Relaxed crystal structures

In2S3 (R-3m), relaxed in r2SCAN:
{"group": "R-3m", "cell": {"a": 3.814, "c": 27.866}, "sites": [["In", "6c", 0, 0, 0.3974], ["S", "3a", 0, 0, 0], ["S", "6c", 0, 0, 0.2255]]}

In2S3 (Cm), relaxed in r2SCAN:
{"group": "Cm", "cell": {"a": 6.714, "b": 3.798, "c": 9.656, "beta": 104.34}, "sites": [["In", "2a", 0, 0, 0], ["In", "2a", 0.1862, 0, 0.6091], ["S", "2a", 0.3708, 0, 0.1292], ["S", "2a", 0.5257, 0, 0.8056], ["S", "2a", 0.8118, 0, 0.481]]}

In2S3 (R3m), relaxed in r2SCAN:
{"group": "R3m", "cell": {"a": 3.894, "c": 28.303}, "sites": [["In", "3a", 0, 0, 0.7081], ["In", "3a", 0, 0, 0.5159], ["S", "3a", 0, 0, 0.0027], ["S", "3a", 0, 0, 0.7933], ["S", "3a", 0, 0, 0.2258]]}

In3S4 (Cm), relaxed in r2SCAN:
{"group": "Cm", "cell": {"a": 19.272, "b": 3.869, "c": 9.28, "beta": 103.04}, "sites": [["In", "2a", 0.554, 0, 0.08], ["In", "2a", 0.0125, 0, 0.5995], ["In", "2a", 0.6577, 0, 0.508], ["In", "2a", 0.3714, 0, 0.6996], ["In", "2a", 0.301, 0, 0.2652], ["In", "2a", 0.7287, 0, 0.9332], ["S", "2a", 0.0826, 0, 0.3837], ["S", "2a", 0.9461, 0, 0.8206], ["S", "2a", 0.7741, 0, 0.4454], ["S", "2a", 0.2526, 0, 0.7535], ["S", "2a", 0.4274, 0, 0.478], ["S", "2a", 0.5988, 0, 0.7263], ["S", "2a", 0.1772, 0, 0.0743], ["S", "2a", 0.8454, 0, 1.1246]]}

In3S4 (C2/m), relaxed in r2SCAN:
{"group": "C2/m", "cell": {"a": 19.112, "b": 3.868, "c": 9.28, "beta": 103.35}, "sites": [["In", "2b", 0, 0.5, 0], ["In", "2c", 0, 0, 0.5], ["In", "4i", 0.3544, 0, 0.5903], ["In", "4i", 0.288, 0, 0.1617], ["S", "4i", 0.069, 0, 0.283], ["S", "4i", 0.7625, 0, 0.3461], ["S", "4i", 0.4148, 0, 0.375], ["S", "4i", 0.1644, 0, -0.0231]]}

InS (R3m), relaxed in r2SCAN:
{"group": "R3m", "cell": {"a": 3.829, "c": 23.407}, "sites": [["In", "3a", 0, 0, 0], ["In", "3a", 0, 0, 0.4854], ["S", "3a", 0, 0, 0.7371], ["S", "3a", 0, 0, 0.2778]]}

In2S3 (Fddd), relaxed in r2SCAN:
{"group": "Fddd", "origin": 2, "cell": {"a": 10.772, "b": 7.536, "c": 22.737}, "sites": [["In", "16g", 0.125, 0.125, 0.0464], ["In", "16g", 0.125, 0.125, 0.3747], ["S", "16f", 0.125, 0.3744, 0.125], ["S", "32h", 0.1134, 0.3809, 0.4552]]}

In2S3 (P3112), relaxed in r2SCAN:
{"group": "P3_112", "cell": {"a": 6.571, "c": 18.604}, "sites": [["In", "3a", 0.1, 0.9, "1/3"], ["In", "3a", 0.4427, 0.5573, "1/3"], ["In", "3a", 0.7847, 0.2153, "1/3"], ["In", "3b", 0.1127, 0.8873, "5/6"], ["S", "6c", 0.458, 0.891, 0.4109], ["S", "6c", 0.778, 0.5706, 0.4095], ["S", "6c", 0.0962, 0.2119, 0.4181]]}
